Relaxed structures: P-6m2 WC(10-10) on Pnma BeAl2O4(100)

6 cells of WC(10-10) on 2 of BeAl2O4(100), with [0001] along [010]; the film is strained by +1.3% and −3.6% in the plane and +0.7% along its normal. The learned potential PET-MAD placed the film on the substrate, for up to three pairs of terminations. DFT then relaxed up to 6 Å on each side of the interface, with the rest of the substrate held and the rest of the film rigid, and the same atoms of each slab alone.

The interface (32 Al, 16 Be, 30 C, 64 O and 30 W atoms), relaxed in r2SCAN+rVV10:
172
Lattice="0 5.4603 0 -8.8292 0 0 0 0 44.8" pbc="T T F"
O -5.521 0.085 7.254
O -1.106 0.085 7.254
O -5.522 2.645 7.254
O -1.108 2.645 7.254
Al -6.339 4.096 7.27
Al -1.924 4.096 7.27
Be -6.275 1.365 7.825
Be -1.861 1.365 7.825
O -7.775 1.364 8.091
O -3.361 1.364 8.091
O -7.763 4.095 8.191
O -3.348 4.095 8.191
Al -8.785 0.066 8.802
Al -4.371 0.066 8.802
Al -8.785 2.663 8.801
Al -4.37 2.663 8.801
O -5.514 1.365 9.46
O -1.099 1.365 9.46
O -5.372 4.095 9.61
O -0.958 4.095 9.61
Be -6.912 4.094 9.833
Be -2.497 4.094 9.833
O -7.696 2.83 10.39
O -3.281 2.83 10.39
O -7.696 5.359 10.39
O -3.281 5.359 10.39
Al -6.632 1.364 10.939
Al -2.217 1.364 10.939
Al -4.44 4.095 11.382
Al -0.026 4.095 11.382
O -5.489 0.083 11.977
O -1.075 0.083 11.977
O -5.489 2.647 11.977
O -1.075 2.647 11.977
Be -4.706 1.365 12.638
Be -0.291 1.365 12.638
O -7.562 1.365 12.661
O -3.148 1.365 12.661
O -7.763 4.095 12.879
O -3.348 4.095 12.879
Al -6.622 0 13.509
Al -2.207 0 13.509
Al -6.622 2.73 13.509
Al -2.207 2.73 13.509
O -5.481 1.365 14.138
O -1.067 1.365 14.138
Be -8.538 4.095 14.38
O -5.681 4.095 14.356
Be -4.123 4.095 14.38
O -1.267 4.095 14.356
O -7.755 2.813 15.041
O -3.34 2.813 15.041
O -7.755 5.377 15.041
O -3.34 5.377 15.041
Al -8.807 1.365 15.642
Al -4.392 1.365 15.642
Al -6.6 4.095 16.064
Al -2.185 4.095 16.064
O -5.547 0.083 16.665
O -1.133 0.083 16.665
O -5.547 2.647 16.665
O -1.133 2.647 16.665
Be -6.331 1.365 17.326
Be -1.916 1.365 17.326
O -7.889 1.365 17.35
O -3.474 1.365 17.35
O -7.688 4.095 17.568
O -3.274 4.095 17.568
Al -4.415 0 18.197
Al 0 0 18.197
Al -4.415 2.73 18.197
Al 0 2.73 18.197
O -5.555 1.365 18.827
O -1.141 1.365 18.827
O -5.355 4.095 19.045
O -0.941 4.095 19.045
Be -6.913 4.095 19.068
Be -2.499 4.095 19.068
O -7.697 2.813 19.729
O -3.282 2.813 19.729
O -7.697 5.377 19.729
O -3.282 5.377 19.729
Al -6.702 1.365 20.312
Al -2.182 1.365 20.336
Al -4.401 4.095 20.741
Al -0.023 4.095 20.832
O -5.471 0.109 21.343
O -5.471 2.62 21.343
O -1.072 0.095 21.351
O -1.072 2.635 21.351
Be -4.614 1.365 21.683
O -3.149 1.365 21.993
Be -0.316 1.365 22.027
O -7.582 1.365 22.089
O -3.364 4.095 22.219
O -7.69 4.095 22.277
Al -6.57 2.778 22.847
Al -6.57 5.412 22.847
Al -2.264 2.781 22.9
Al -2.264 5.409 22.9
O -1.171 1.365 23.494
O -1.275 4.095 23.658
O -5.869 1.365 23.818
O -5.738 4.095 23.753
Be -4.177 4.095 23.917
O -3.464 2.746 24.34
O -3.464 5.444 24.34
Al -4.385 1.365 24.83
Be -0.271 4.094 24.771
Al -0.667 1.364 25.138
O -8.592 2.81 25.454
O -8.592 5.378 25.454
C -4.362 1.364 26.856
C -1.451 1.364 26.943
C -7.201 1.364 27.16
C -7.201 4.094 27.229
C -4.322 4.094 27.152
C -1.455 4.094 27.163
W -8.733 2.732 27.648
W -8.733 5.456 27.648
W -5.785 2.731 27.741
W -2.856 2.735 27.712
W -5.785 5.457 27.741
W -2.856 5.453 27.712
C -8.745 1.364 29.369
C -5.802 1.364 29.439
C -2.857 1.364 29.41
C -8.743 4.094 29.39
C -2.855 4.094 29.437
C -5.802 4.094 29.463
W -1.385 0.001 30.242
W -1.385 2.727 30.242
W -7.278 0 30.255
W -4.327 0 30.263
W -7.278 2.727 30.255
W -4.327 2.727 30.263
C -7.271 1.363 31.939
C -4.328 1.363 31.939
C -1.385 1.363 31.939
C -7.271 4.093 31.939
C -4.328 4.093 31.939
C -1.385 4.093 31.939
W -8.745 0 32.781
W -5.802 0 32.781
W -2.859 0 32.781
W -8.745 2.73 32.781
W -5.802 2.73 32.781
W -2.859 2.73 32.781
C -8.747 1.364 34.473
C -5.804 1.364 34.473
C -2.861 1.364 34.473
C -8.747 4.094 34.473
C -5.804 4.094 34.473
C -2.861 4.094 34.473
W -7.276 0.001 35.328
W -4.332 0.001 35.328
W -1.389 0.001 35.328
W -7.276 2.732 35.328
W -4.332 2.732 35.328
W -1.389 2.732 35.328
C -7.282 1.364 37.039
C -4.339 1.364 37.039
C -1.396 1.364 37.039
C -7.282 4.094 37.039
C -4.339 4.094 37.039
C -1.396 4.094 37.039
W -8.754 0 37.783
W -5.81 0 37.783
W -2.867 0 37.783
W -8.754 2.731 37.783
W -5.81 2.731 37.783
W -2.867 2.731 37.783

The strained slab of P-6m2 WC(10-10) alone (30 C and 30 W atoms), relaxed in r2SCAN+rVV10:
60
Lattice="0 5.4603 0 -8.8292 0 0 0 0 24" pbc="T T F"
C -6.916 1.383 6.627
C -3.973 1.383 6.627
C -1.029 1.383 6.627
C -6.916 4.113 6.627
C -3.973 4.113 6.627
C -1.029 4.113 6.627
W -8.387 0.018 7.261
W -5.444 0.018 7.261
W -2.501 0.018 7.261
W -8.387 2.748 7.261
W -5.444 2.748 7.261
W -2.501 2.748 7.261
C -8.387 1.383 8.972
C -5.444 1.383 8.972
C -2.501 1.383 8.972
C -8.387 4.113 8.972
C -5.444 4.113 8.972
C -2.501 4.113 8.972
W -6.916 0.018 9.81
W -3.973 0.018 9.81
W -1.03 0.018 9.81
W -6.916 2.748 9.81
W -3.973 2.748 9.81
W -1.03 2.748 9.81
C -6.915 1.382 11.494
C -3.971 1.382 11.494
C -1.028 1.382 11.494
C -6.915 4.112 11.494
C -3.971 4.112 11.494
C -1.028 4.112 11.494
W -8.389 0.019 12.336
W -5.446 0.019 12.336
W -2.502 0.019 12.336
W -8.389 2.749 12.336
W -5.446 2.749 12.336
W -2.502 2.749 12.336
C -8.39 1.383 14.029
C -5.447 1.383 14.029
C -2.504 1.383 14.029
C -8.39 4.113 14.029
C -5.447 4.113 14.029
C -2.504 4.113 14.029
W -6.919 0.02 14.883
W -3.976 0.02 14.883
W -1.033 0.02 14.883
W -6.919 2.751 14.883
W -3.976 2.751 14.883
W -1.033 2.751 14.883
C -6.926 1.382 16.595
C -3.983 1.382 16.595
C -1.04 1.382 16.595
C -6.926 4.113 16.595
C -3.983 4.113 16.595
C -1.04 4.113 16.595
W -8.397 0.019 17.338
W -5.454 0.019 17.338
W -2.511 0.019 17.338
W -8.397 2.749 17.338
W -5.454 2.749 17.338
W -2.511 2.749 17.338
